Relaxed structures from a DFT study of these cases:
- bis(ethylcyclopentadienyl)ruthenium adsorbed on a full inhibitor layer of bis(dimethylamino)dimethylsilane (bound by SiMe2(NMe2)2 → SiC4H12N* + C2H6N*; 1.1 per nm²), less one molecule per cell, on bare TiN(100)
- the reaction Ru(EtCp)2 → C14H17Ru* + H* (by C-H scission, on the surface's metal atoms; Ru(EtCp)2 = bis(ethylcyclopentadienyl)ruthenium) at a full inhibitor layer of bis(dimethylamino)dimethylsilane (bound by SiMe2(NMe2)2 → SiC4H12N* + C2H6N*; 1.1 per nm²), less one molecule per cell, on bare TiN(100)
- the reaction [C2H6N]* + Ru(EtCp)2 → EtCp* + [C2H6N]Ru(EtCp) (Ru(EtCp)2 = bis(ethylcyclopentadienyl)ruthenium) at a full inhibitor layer of bis(dimethylamino)dimethylsilane (bound by SiMe2(NMe2)2 → SiC4H12N* + C2H6N*; 1.1 per nm²), less one molecule per cell, on bare TiN(100)
- the reaction [C2H6N]* + Ru(EtCp)2 → EtCp* + [C2H6N]Ru(EtCp) (Ru(EtCp)2 = bis(ethylcyclopentadienyl)ruthenium) at a full inhibitor layer of bis(dimethylamino)dimethylsilane (bound by SiMe2(NMe2)2 → SiC4H12N* + C2H6N*; 1.1 per nm²) on bare TiN(100)
- bis(ethylcyclopentadienyl)ruthenium adsorbed on a full inhibitor layer of bis(dimethylamino)dimethylsilane (bound by SiMe2(NMe2)2 → SiC4H12N* + C2H6N*; 1.1 per nm²) on bare TiN(100)
- the reaction Ru(EtCp)2 → C14H17Ru* + H* (by C-H scission, on the surface's metal atoms; Ru(EtCp)2 = bis(ethylcyclopentadienyl)ruthenium) at a full inhibitor layer of bis(dimethylamino)dimethylsilane (bound by SiMe2(NMe2)2 → SiC4H12N* + C2H6N*; 1.1 per nm²) on bare TiN(100)

They can include metastable forms and reference structures, such as a clean host or a free molecule. Learned potentials proposed many of the starting structures, and made any amorphous part.

A slab (C20H36N82RuSiTi80), relaxed in r2SCAN+rVV10 with the first 80 atoms held:
220
Lattice="13.3585 0 0 0 13.3585 0 0 0 30" pbc="T T F"
N 0 0 6
N 6.679 0 6
Ti 4.676 0.668 6
Ti 11.355 0.668 6
N 2.672 1.336 6
N 9.351 1.336 6
Ti 0.668 2.004 6
Ti 7.347 2.004 6
N 5.343 2.672 6
N 12.023 2.672 6
Ti 3.34 3.34 6
Ti 10.019 3.34 6
N 1.336 4.008 6
N 8.015 4.008 6
Ti 6.011 4.676 6
Ti 12.691 4.676 6
N 4.008 5.343 6
N 10.687 5.343 6
Ti 2.004 6.011 6
Ti 8.683 6.011 6
N 0 6.679 6
N 6.679 6.679 6
Ti 4.676 7.347 6
Ti 11.355 7.347 6
N 2.672 8.015 6
N 9.351 8.015 6
Ti 0.668 8.683 6
Ti 7.347 8.683 6
N 5.343 9.351 6
N 12.023 9.351 6
Ti 3.34 10.019 6
Ti 10.019 10.019 6
N 1.336 10.687 6
N 8.015 10.687 6
Ti 6.011 11.355 6
Ti 12.691 11.355 6
N 4.008 12.023 6
N 10.687 12.023 6
Ti 2.004 12.691 6
Ti 8.683 12.691 6
Ti 0 0 8.112
Ti 6.679 0 8.112
N 4.676 0.668 8.112
N 11.355 0.668 8.112
Ti 2.672 1.336 8.112
Ti 9.351 1.336 8.112
N 0.668 2.004 8.112
N 7.347 2.004 8.112
Ti 5.343 2.672 8.112
Ti 12.023 2.672 8.112
N 3.34 3.34 8.112
N 10.019 3.34 8.112
Ti 1.336 4.008 8.112
Ti 8.015 4.008 8.112
N 6.011 4.676 8.112
N 12.691 4.676 8.112
Ti 4.008 5.343 8.112
Ti 10.687 5.343 8.112
N 2.004 6.011 8.112
N 8.683 6.011 8.112
Ti 0 6.679 8.112
Ti 6.679 6.679 8.112
N 4.676 7.347 8.112
N 11.355 7.347 8.112
Ti 2.672 8.015 8.112
Ti 9.351 8.015 8.112
N 0.668 8.683 8.112
N 7.347 8.683 8.112
Ti 5.343 9.351 8.112
Ti 12.023 9.351 8.112
N 3.34 10.019 8.112
N 10.019 10.019 8.112
Ti 1.336 10.687 8.112
Ti 8.015 10.687 8.112
N 6.011 11.355 8.112
N 12.691 11.355 8.112
Ti 4.008 12.023 8.112
Ti 10.687 12.023 8.112
N 2.004 12.691 8.112
N 8.683 12.691 8.112
N -0.001 -0.001 10.238
Ti 4.69 0.664 10.226
Ti 11.354 0.661 10.216
N 2.676 1.332 10.241
N 9.354 1.338 10.236
Ti 0.67 2.006 10.222
Ti 7.338 1.989 10.237
N 5.343 2.669 10.236
N 12.022 2.672 10.239
Ti 3.341 3.329 10.224
Ti 10.02 3.342 10.213
N 1.334 4.011 10.237
N 8.016 4.008 10.237
Ti 6.007 4.671 10.228
Ti 12.688 4.682 10.216
N 10.687 5.346 10.238
N 4.007 5.351 10.238
Ti 2.004 6.013 10.218
Ti 8.688 6.016 10.213
N 0.003 6.682 10.241
N 6.679 6.679 10.238
Ti 11.36 7.348 10.226
Ti 4.682 7.373 10.208
N 2.669 8.016 10.236
N 9.344 8.019 10.241
Ti 0.663 8.687 10.223
Ti 7.313 8.694 10.219
N 12.023 9.351 10.232
Ti 3.374 10.01 10.229
Ti 10.026 10.019 10.22
N 1.341 10.684 10.238
N 8.016 10.685 10.237
Ti 6.001 11.353 10.24
Ti 12.683 11.356 10.209
N 4.008 12.023 10.24
N 10.683 12.023 10.234
Ti 2.01 12.69 10.232
Ti 8.669 12.697 10.242
N 6.679 13.353 10.246
N 5.345 9.353 10.261
Ti 2.577 1.368 12.23
Ti 9.374 1.356 12.226
Ti 12.034 2.673 12.231
Ti 5.361 2.771 12.234
Ti 1.334 4.025 12.228
Ti 8.032 4.014 12.224
Ti 10.685 5.343 12.232
Ti 3.987 5.351 12.224
Ti 0.002 6.681 12.235
Ti 6.679 6.664 12.227
Ti 2.671 8.022 12.231
Ti 9.354 8.008 12.226
Ti 12.024 9.36 12.231
Ti 1.311 10.688 12.223
Ti 8.013 10.666 12.219
Ti 3.97 11.931 12.238
Ti 13.345 13.345 12.231
N 4.668 7.324 12.325
N 12.696 11.357 12.341
Ti 10.685 12.025 12.251
Ti 6.807 13.339 12.318
N 11.36 0.675 12.377
N 0.662 2.009 12.401
N 7.352 2.015 12.376
N 3.333 3.344 12.385
N 10.026 3.345 12.391
N 6.011 4.685 12.403
N 12.689 4.683 12.388
N 2 6.018 12.391
N 8.689 6.013 12.388
N 11.354 7.348 12.394
N 0.662 8.686 12.393
N 7.356 8.673 12.362
N 3.328 10.016 12.375
N 10.015 10.004 12.364
N 6.012 11.355 12.356
N 1.997 12.691 12.39
N 8.707 12.684 12.407
Ti 5.358 9.325 12.526
N 4.655 0.68 12.68
Si 4.903 0.574 14.388
N 5.281 9.135 14.525
H 9.854 11.392 14.612
N 6.597 0.055 14.662
H 3.197 8.918 14.65
H 3.888 11.638 14.794
H 7.407 2.002 14.863
H 5.241 3.053 14.851
H 7.346 9.246 14.913
H 11.705 9.434 14.893
H 6.128 11.352 14.875
C 10.852 11.517 15.008
H 8.554 0.675 15.097
H 4.115 7.458 15.109
C 4.111 8.566 15.143
H 7.832 11.778 15.123
H 2.747 12.949 15.132
H 3.609 2.521 15.215
H 1.598 10.528 15.157
C 11.829 10.478 15.167
C 3.798 12.656 15.201
C 7.525 1.007 15.283
C 4.658 2.218 15.26
H 6.62 7.693 15.336
C 6.438 8.789 15.31
C 6.798 12.101 15.291
H 10.943 0.338 15.532
C 11.416 12.727 15.524
C 12.996 11.039 15.77
H 9.777 8.47 15.899
H 0.753 9.25 16.002
C 0.931 10.329 16.01
C 12.732 12.43 15.99
H 4.031 8.848 16.206
H 4.945 2.125 16.312
H 4.065 12.569 16.259
H 7.381 1.049 16.372
H 6.324 9.106 16.362
H 6.649 12.157 16.379
H 0.056 13.14 16.431
H 9.57 6.812 16.484
C 9.51 7.864 16.769
H 8.47 8.079 17.016
Ru 11.26 11.233 17.108
C 1.637 10.743 17.295
H 1.843 11.814 17.304
H 2.589 10.222 17.401
H 8.513 10.44 17.639
H 11.449 7.837 17.72
C 10.43 8.166 17.945
C 9.456 10.599 18.141
H 1.011 10.518 18.159
C 10.476 9.611 18.335
C 9.905 11.834 18.704
H 9.355 12.763 18.715
H 10.107 7.579 18.814
C 11.553 10.252 19.029
H 12.465 9.767 19.342
C 11.205 11.62 19.254
H 11.81 12.355 19.761

A slab (C20H36N82RuSiTi80), relaxed in r2SCAN+rVV10 with the first 80 atoms held:
220
Lattice="13.3585 0 0 0 13.3585 0 0 0 30" pbc="T T F"
N 0 0 6
N 6.679 0 6
Ti 4.676 0.668 6
Ti 11.355 0.668 6
N 2.672 1.336 6
N 9.351 1.336 6
Ti 0.668 2.004 6
Ti 7.347 2.004 6
N 5.343 2.672 6
N 12.023 2.672 6
Ti 3.34 3.34 6
Ti 10.019 3.34 6
N 1.336 4.008 6
N 8.015 4.008 6
Ti 6.011 4.676 6
Ti 12.691 4.676 6
N 4.008 5.343 6
N 10.687 5.343 6
Ti 2.004 6.011 6
Ti 8.683 6.011 6
N 0 6.679 6
N 6.679 6.679 6
Ti 4.676 7.347 6
Ti 11.355 7.347 6
N 2.672 8.015 6
N 9.351 8.015 6
Ti 0.668 8.683 6
Ti 7.347 8.683 6
N 5.343 9.351 6
N 12.023 9.351 6
Ti 3.34 10.019 6
Ti 10.019 10.019 6
N 1.336 10.687 6
N 8.015 10.687 6
Ti 6.011 11.355 6
Ti 12.691 11.355 6
N 4.008 12.023 6
N 10.687 12.023 6
Ti 2.004 12.691 6
Ti 8.683 12.691 6
Ti 0 0 8.112
Ti 6.679 0 8.112
N 4.676 0.668 8.112
N 11.355 0.668 8.112
Ti 2.672 1.336 8.112
Ti 9.351 1.336 8.112
N 0.668 2.004 8.112
N 7.347 2.004 8.112
Ti 5.343 2.672 8.112
Ti 12.023 2.672 8.112
N 3.34 3.34 8.112
N 10.019 3.34 8.112
Ti 1.336 4.008 8.112
Ti 8.015 4.008 8.112
N 6.011 4.676 8.112
N 12.691 4.676 8.112
Ti 4.008 5.343 8.112
Ti 10.687 5.343 8.112
N 2.004 6.011 8.112
N 8.683 6.011 8.112
Ti 0 6.679 8.112
Ti 6.679 6.679 8.112
N 4.676 7.347 8.112
N 11.355 7.347 8.112
Ti 2.672 8.015 8.112
Ti 9.351 8.015 8.112
N 0.668 8.683 8.112
N 7.347 8.683 8.112
Ti 5.343 9.351 8.112
Ti 12.023 9.351 8.112
N 3.34 10.019 8.112
N 10.019 10.019 8.112
Ti 1.336 10.687 8.112
Ti 8.015 10.687 8.112
N 6.011 11.355 8.112
N 12.691 11.355 8.112
Ti 4.008 12.023 8.112
Ti 10.687 12.023 8.112
N 2.004 12.691 8.112
N 8.683 12.691 8.112
Ti 4.691 0.663 10.222
Ti 11.359 0.663 10.214
N 2.677 1.331 10.242
N 9.355 1.338 10.234
Ti 0.67 2 10.227
Ti 7.337 1.991 10.234
N 5.342 2.669 10.237
N 12.022 2.673 10.237
Ti 3.341 3.329 10.224
Ti 10.019 3.343 10.212
N 1.335 4.009 10.238
N 8.015 4.01 10.236
Ti 6.006 4.671 10.229
Ti 12.689 4.681 10.215
N 10.687 5.345 10.237
N 4.007 5.351 10.238
Ti 2.006 6.013 10.216
Ti 8.688 6.019 10.215
N 0.003 6.68 10.238
N 6.679 6.68 10.239
Ti 11.358 7.346 10.222
Ti 4.683 7.373 10.209
N 2.67 8.016 10.237
N 9.343 8.02 10.24
Ti 0.662 8.686 10.222
Ti 7.312 8.696 10.223
N 12.022 9.352 10.229
Ti 3.374 10.011 10.23
Ti 10.024 10.016 10.224
N 1.341 10.684 10.238
N 8.017 10.686 10.24
Ti 6.004 11.351 10.239
Ti 12.686 11.357 10.208
N 4.008 12.023 10.24
N 10.682 12.023 10.239
Ti 2.005 12.691 10.234
Ti 8.666 12.698 10.239
N -0.001 13.357 10.237
N 6.678 13.353 10.242
N 5.345 9.353 10.262
Ti 2.579 1.365 12.232
Ti 9.372 1.358 12.222
Ti 12.034 2.675 12.228
Ti 5.361 2.769 12.235
Ti 1.335 4.024 12.229
Ti 8.032 4.014 12.224
Ti 3.987 5.35 12.225
Ti 10.685 5.342 12.23
Ti 0.003 6.677 12.23
Ti 6.678 6.666 12.229
Ti 2.671 8.02 12.229
Ti 9.356 8.01 12.227
Ti 12.021 9.353 12.226
Ti 1.308 10.69 12.223
Ti 8.019 10.67 12.227
Ti 3.971 11.931 12.237
Ti 10.684 12.025 12.244
Ti 13.343 13.34 12.247
N 4.667 7.325 12.332
N 12.684 11.349 12.338
N 6.014 11.358 12.349
Ti 6.809 13.343 12.312
N 11.355 0.676 12.359
N 0.662 2.008 12.407
N 7.352 2.017 12.373
N 3.334 3.343 12.388
N 10.026 3.345 12.392
N 6.011 4.684 12.404
N 12.69 4.682 12.387
N 2 6.017 12.39
N 8.689 6.014 12.389
N 11.354 7.345 12.386
N 0.664 8.684 12.385
N 7.355 8.675 12.368
N 3.329 10.017 12.373
N 10.021 10.01 12.391
N 2 12.69 12.386
N 8.71 12.688 12.405
Ti 5.358 9.327 12.536
N 4.657 0.676 12.693
Si 4.922 0.548 14.398
N 5.273 9.17 14.535
N 6.626 0.048 14.648
H 12.4 8.881 14.552
H 3.179 9.129 14.685
H 6.188 11.335 14.837
H 3.949 11.592 14.786
H 7.411 2.004 14.858
H 5.237 3.021 14.871
H 7.343 9.144 14.905
H 7.895 11.78 15.038
H 8.579 0.693 15.074
H 0.668 0.342 15.209
H 11.354 0.676 15.188
H 3.611 2.475 15.241
H 3.979 7.615 15.183
C 4.066 8.721 15.182
H 9.991 9.238 15.151
C 6.861 12.086 15.248
C 3.847 12.602 15.209
H 2.794 12.883 15.159
C 7.545 1.007 15.271
C 4.663 2.181 15.284
C 6.41 8.764 15.326
C 13.292 12.91 15.267
C 11.871 13.092 15.275
H 6.509 7.66 15.384
H 1.173 11.042 15.431
C 0.195 11.505 15.392
H 10.202 11.598 15.402
C 11.264 11.799 15.375
C 12.121 9.328 15.523
C 12.302 10.812 15.463
H 10.648 7.794 15.925
C 10.714 8.883 15.891
H 12.854 8.909 16.219
H 4.023 9.039 16.238
H 4.953 2.091 16.335
H 6.742 12.12 16.339
H 4.127 12.505 16.264
H 7.41 1.039 16.36
H 6.33 9.121 16.367
H 10.423 9.279 16.867
Ru 12.478 12.185 17.151
H 9.159 12.718 17.389
C 8.932 12.676 18.456
H 7.896 12.357 18.578
H 0.669 0.696 18.758
H 11.348 0.938 18.825
H 9.721 10.699 18.799
C 11.898 0.012 18.885
H 9.016 0.33 18.856
H 1.277 11.432 18.947
C 13.321 13.244 18.851
C 12.416 11.129 19.045
C 0.285 11.855 18.951
C 11.328 12.061 19.006
H 12.317 10.056 19.133
C 9.881 11.717 19.164
H 9.644 11.696 20.235

A slab (C6H18N82SiTi80), relaxed in r2SCAN+rVV10 with the first 80 atoms held:
187
Lattice="13.3585 0 0 0 13.3585 0 0 0 25" pbc="T T F"
N 0 0 6
N 6.679 0 6
Ti 4.676 0.668 6
Ti 11.355 0.668 6
N 2.672 1.336 6
N 9.351 1.336 6
Ti 0.668 2.004 6
Ti 7.347 2.004 6
N 5.343 2.672 6
N 12.023 2.672 6
Ti 3.34 3.34 6
Ti 10.019 3.34 6
N 1.336 4.008 6
N 8.015 4.008 6
Ti 6.011 4.676 6
Ti 12.691 4.676 6
N 4.008 5.343 6
N 10.687 5.343 6
Ti 2.004 6.011 6
Ti 8.683 6.011 6
N 0 6.679 6
N 6.679 6.679 6
Ti 4.676 7.347 6
Ti 11.355 7.347 6
N 2.672 8.015 6
N 9.351 8.015 6
Ti 0.668 8.683 6
Ti 7.347 8.683 6
N 5.343 9.351 6
N 12.023 9.351 6
Ti 3.34 10.019 6
Ti 10.019 10.019 6
N 1.336 10.687 6
N 8.015 10.687 6
Ti 6.011 11.355 6
Ti 12.691 11.355 6
N 4.008 12.023 6
N 10.687 12.023 6
Ti 2.004 12.691 6
Ti 8.683 12.691 6
Ti 0 0 8.112
Ti 6.679 0 8.112
N 4.676 0.668 8.112
N 11.355 0.668 8.112
Ti 2.672 1.336 8.112
Ti 9.351 1.336 8.112
N 0.668 2.004 8.112
N 7.347 2.004 8.112
Ti 5.343 2.672 8.112
Ti 12.023 2.672 8.112
N 3.34 3.34 8.112
N 10.019 3.34 8.112
Ti 1.336 4.008 8.112
Ti 8.015 4.008 8.112
N 6.011 4.676 8.112
N 12.691 4.676 8.112
Ti 4.008 5.343 8.112
Ti 10.687 5.343 8.112
N 2.004 6.011 8.112
N 8.683 6.011 8.112
Ti 0 6.679 8.112
Ti 6.679 6.679 8.112
N 4.676 7.347 8.112
N 11.355 7.347 8.112
Ti 2.672 8.015 8.112
Ti 9.351 8.015 8.112
N 0.668 8.683 8.112
N 7.347 8.683 8.112
Ti 5.343 9.351 8.112
Ti 12.023 9.351 8.112
N 3.34 10.019 8.112
N 10.019 10.019 8.112
Ti 1.336 10.687 8.112
Ti 8.015 10.687 8.112
N 6.011 11.355 8.112
N 12.691 11.355 8.112
Ti 4.008 12.023 8.112
Ti 10.687 12.023 8.112
N 2.004 12.691 8.112
N 8.683 12.691 8.112
Ti 4.692 0.663 10.222
Ti 11.357 0.665 10.211
N 2.677 1.33 10.241
N 9.356 1.338 10.235
Ti 0.67 2.003 10.222
Ti 7.339 1.991 10.235
N 5.343 2.669 10.237
N 12.022 2.672 10.239
Ti 3.342 3.328 10.224
Ti 10.019 3.342 10.214
N 1.335 4.009 10.236
N 8.016 4.01 10.236
Ti 6.006 4.671 10.228
Ti 12.688 4.68 10.217
N 10.687 5.346 10.237
N 4.007 5.351 10.238
Ti 2.005 6.012 10.217
Ti 8.688 6.02 10.216
N 0.003 6.681 10.239
N 6.679 6.68 10.238
Ti 11.358 7.347 10.221
Ti 4.682 7.373 10.208
N 2.669 8.016 10.237
N 9.343 8.02 10.24
Ti 0.663 8.686 10.22
Ti 7.312 8.696 10.221
N 12.023 9.353 10.238
Ti 3.373 10.011 10.23
Ti 10.023 10.015 10.219
N 1.34 10.684 10.24
N 8.016 10.686 10.239
Ti 6.003 11.352 10.241
Ti 12.687 11.355 10.209
N 4.008 12.024 10.24
N 10.683 12.023 10.239
Ti 2.008 12.69 10.231
Ti 8.664 12.699 10.236
N 6.678 13.353 10.244
N 13.356 13.356 10.237
N 5.344 9.353 10.262
Ti 2.58 1.366 12.231
Ti 9.374 1.358 12.226
Ti 12.033 2.673 12.232
Ti 5.361 2.768 12.235
Ti 1.335 4.023 12.227
Ti 8.032 4.014 12.223
Ti 3.987 5.349 12.224
Ti 10.685 5.343 12.229
Ti 0.002 6.679 12.232
Ti 6.677 6.665 12.228
Ti 2.671 8.02 12.229
Ti 9.355 8.012 12.226
Ti 12.021 9.354 12.232
Ti 1.309 10.688 12.225
Ti 8.018 10.67 12.227
Ti 3.971 11.932 12.239
Ti 10.68 12.025 12.231
Ti 13.345 13.344 12.229
N 4.667 7.324 12.327
Ti 6.808 13.343 12.315
N 11.359 0.672 12.386
N 0.662 2.005 12.399
N 7.353 2.016 12.372
N 3.333 3.342 12.385
N 10.026 3.345 12.389
N 6.011 4.684 12.403
N 12.689 4.682 12.386
N 2 6.017 12.388
N 8.689 6.015 12.387
N 11.355 7.348 12.386
N 0.662 8.684 12.388
N 7.355 8.676 12.364
N 3.327 10.017 12.371
N 10.02 10.012 12.389
N 6.014 11.358 12.351
N 12.685 11.352 12.391
N 1.996 12.691 12.388
N 8.71 12.686 12.4
Ti 5.358 9.325 12.54
N 4.657 0.677 12.688
Si 4.914 0.549 14.397
N 5.278 9.149 14.528
N 6.62 0.058 14.648
H 3.183 9.082 14.681
H 3.935 11.591 14.77
H 7.386 2.023 14.858
H 5.197 3.036 14.867
H 7.349 9.142 14.904
H 6.197 11.343 14.857
H 7.903 11.801 15.046
H 8.568 0.725 15.072
H 2.777 12.88 15.142
H 3.582 2.461 15.239
H 4.004 7.571 15.16
C 4.075 8.678 15.171
C 3.832 12.601 15.194
C 7.532 1.027 15.269
C 4.639 2.184 15.277
C 6.419 8.752 15.32
C 6.868 12.1 15.257
H 6.525 7.648 15.372
H 4.03 8.985 16.228
H 4.11 12.499 16.248
H 4.932 2.096 16.328
H 6.753 12.143 16.349
H 7.395 1.058 16.358
H 6.331 9.102 16.361

A slab (C6H18N82SiTi80), relaxed in r2SCAN+rVV10 with the first 80 atoms held:
187
Lattice="13.3585 0 0 0 13.3585 0 0 0 25" pbc="T T F"
N 0 0 6
N 6.679 0 6
Ti 4.676 0.668 6
Ti 11.355 0.668 6
N 2.672 1.336 6
N 9.351 1.336 6
Ti 0.668 2.004 6
Ti 7.347 2.004 6
N 5.343 2.672 6
N 12.023 2.672 6
Ti 3.34 3.34 6
Ti 10.019 3.34 6
N 1.336 4.008 6
N 8.015 4.008 6
Ti 6.011 4.676 6
Ti 12.691 4.676 6
N 4.008 5.343 6
N 10.687 5.343 6
Ti 2.004 6.011 6
Ti 8.683 6.011 6
N 0 6.679 6
N 6.679 6.679 6
Ti 4.676 7.347 6
Ti 11.355 7.347 6
N 2.672 8.015 6
N 9.351 8.015 6
Ti 0.668 8.683 6
Ti 7.347 8.683 6
N 5.343 9.351 6
N 12.023 9.351 6
Ti 3.34 10.019 6
Ti 10.019 10.019 6
N 1.336 10.687 6
N 8.015 10.687 6
Ti 6.011 11.355 6
Ti 12.691 11.355 6
N 4.008 12.023 6
N 10.687 12.023 6
Ti 2.004 12.691 6
Ti 8.683 12.691 6
Ti 0 0 8.112
Ti 6.679 0 8.112
N 4.676 0.668 8.112
N 11.355 0.668 8.112
Ti 2.672 1.336 8.112
Ti 9.351 1.336 8.112
N 0.668 2.004 8.112
N 7.347 2.004 8.112
Ti 5.343 2.672 8.112
Ti 12.023 2.672 8.112
N 3.34 3.34 8.112
N 10.019 3.34 8.112
Ti 1.336 4.008 8.112
Ti 8.015 4.008 8.112
N 6.011 4.676 8.112
N 12.691 4.676 8.112
Ti 4.008 5.343 8.112
Ti 10.687 5.343 8.112
N 2.004 6.011 8.112
N 8.683 6.011 8.112
Ti 0 6.679 8.112
Ti 6.679 6.679 8.112
N 4.676 7.347 8.112
N 11.355 7.347 8.112
Ti 2.672 8.015 8.112
Ti 9.351 8.015 8.112
N 0.668 8.683 8.112
N 7.347 8.683 8.112
Ti 5.343 9.351 8.112
Ti 12.023 9.351 8.112
N 3.34 10.019 8.112
N 10.019 10.019 8.112
Ti 1.336 10.687 8.112
Ti 8.015 10.687 8.112
N 6.011 11.355 8.112
N 12.691 11.355 8.112
Ti 4.008 12.023 8.112
Ti 10.687 12.023 8.112
N 2.004 12.691 8.112
N 8.683 12.691 8.112
Ti 4.692 0.663 10.222
Ti 11.356 0.667 10.211
N 2.677 1.331 10.241
N 9.354 1.339 10.234
Ti 0.67 2.003 10.222
Ti 7.339 1.991 10.235
N 5.343 2.669 10.237
N 12.022 2.674 10.237
Ti 3.342 3.328 10.224
Ti 10.019 3.343 10.213
N 1.335 4.009 10.237
N 8.016 4.01 10.236
Ti 6.007 4.671 10.227
Ti 12.688 4.68 10.218
N 10.687 5.345 10.237
N 4.007 5.351 10.238
Ti 2.005 6.012 10.216
Ti 8.688 6.019 10.216
N 0.003 6.681 10.239
N 6.679 6.68 10.238
Ti 11.359 7.346 10.22
Ti 4.681 7.374 10.208
N 2.67 8.016 10.236
N 9.342 8.019 10.24
Ti 0.664 8.686 10.22
Ti 7.311 8.696 10.22
N 12.022 9.351 10.237
Ti 3.374 10.012 10.23
Ti 10.022 10.013 10.218
N 1.341 10.683 10.238
N 8.016 10.686 10.239
Ti 6.003 11.352 10.241
Ti 12.688 11.355 10.21
N 4.009 12.024 10.239
N 10.682 12.023 10.238
Ti 2.01 12.69 10.231
Ti 8.663 12.699 10.235
N 6.677 13.353 10.244
N 13.357 13.357 10.237
N 5.344 9.353 10.262
Ti 2.58 1.366 12.23
Ti 9.375 1.357 12.225
Ti 12.033 2.674 12.23
Ti 5.36 2.768 12.234
Ti 1.334 4.023 12.227
Ti 8.032 4.014 12.224
Ti 3.986 5.349 12.224
Ti 10.686 5.344 12.23
Ti 0.003 6.679 12.231
Ti 6.677 6.665 12.228
Ti 2.671 8.021 12.23
Ti 9.355 8.012 12.226
Ti 12.021 9.353 12.229
Ti 1.309 10.687 12.222
Ti 8.019 10.67 12.226
Ti 3.971 11.932 12.239
Ti 10.679 12.025 12.229
Ti 13.345 13.346 12.228
N 4.667 7.324 12.328
Ti 6.808 13.343 12.315
N 11.359 0.671 12.384
N 0.662 2.007 12.399
N 7.353 2.017 12.372
N 3.334 3.343 12.386
N 10.026 3.345 12.388
N 6.011 4.684 12.403
N 12.689 4.682 12.387
N 2 6.018 12.388
N 8.689 6.014 12.387
N 11.355 7.347 12.385
N 0.662 8.684 12.388
N 7.355 8.675 12.363
N 3.328 10.016 12.371
N 10.02 10.012 12.389
N 6.014 11.357 12.351
N 12.686 11.352 12.384
N 1.996 12.691 12.387
N 8.709 12.687 12.4
Ti 5.359 9.326 12.538
N 4.656 0.678 12.687
Si 4.907 0.535 14.396
N 5.277 9.151 14.528
N 6.617 0.054 14.648
H 3.182 9.087 14.678
H 3.946 11.564 14.748
H 7.365 2.026 14.862
H 5.176 3.011 14.889
H 7.346 9.152 14.91
H 6.206 11.337 14.854
H 7.91 11.806 15.047
H 8.559 0.737 15.071
H 2.779 12.843 15.132
H 3.56 2.43 15.25
H 3.999 7.574 15.155
C 4.073 8.68 15.169
C 3.836 12.57 15.179
C 7.52 1.03 15.27
C 4.618 2.156 15.292
C 6.417 8.75 15.318
C 6.873 12.098 15.256
H 6.532 7.647 15.358
H 4.026 8.985 16.227
H 4.117 12.46 16.232
H 4.905 2.063 16.344
H 6.755 12.138 16.348
H 7.385 1.056 16.359
H 6.325 9.088 16.363
